Relaxed surfaces of PbO (Pbcm)

Miller indices refer to the conventional cell with roughly a = 5.9 Å, b = 5.5 Å, c = 4.8 Å. A slab's termination, or an adsorbate's site, needn't be the most stable one. Unless it was free, the lattice is the bulk crystal's, which may come from another functional.

A (100) slab (16 O and 16 Pb atoms), relaxed in r2SCAN+rVV10 with the first 12 atoms held:
32
Lattice="4.7062 0 0 0 5.5088 0 0 0 34.9351" pbc="T T F"
O 3.53 3.267 13.714
O 1.177 4.997 13.714
O 3.53 0.512 15.291
O 1.177 2.242 15.291
Pb 1.177 0.06 15.865
Pb 3.53 2.694 15.865
Pb 1.177 2.815 19.07
Pb 3.53 5.449 19.07
O 3.53 3.267 19.644
O 1.177 4.997 19.644
O 3.53 0.512 21.221
O 1.177 2.242 21.221
Pb 1.177 2.818 7.192
Pb 3.53 5.445 7.192
O 3.53 3.261 7.77
O 1.177 5.002 7.77
O 3.53 0.509 9.337
O 1.177 2.245 9.337
Pb 1.177 0.063 9.917
Pb 3.53 2.692 9.917
Pb 1.177 2.815 13.14
Pb 3.53 5.449 13.14
Pb 1.177 0.06 21.795
Pb 3.53 2.694 21.795
Pb 1.177 2.817 25.018
Pb 3.53 5.446 25.018
O 3.53 3.264 25.598
O 1.177 4.999 25.598
O 3.53 0.507 27.165
O 1.177 2.248 27.165
Pb 1.177 0.064 27.743
Pb 3.53 2.691 27.743
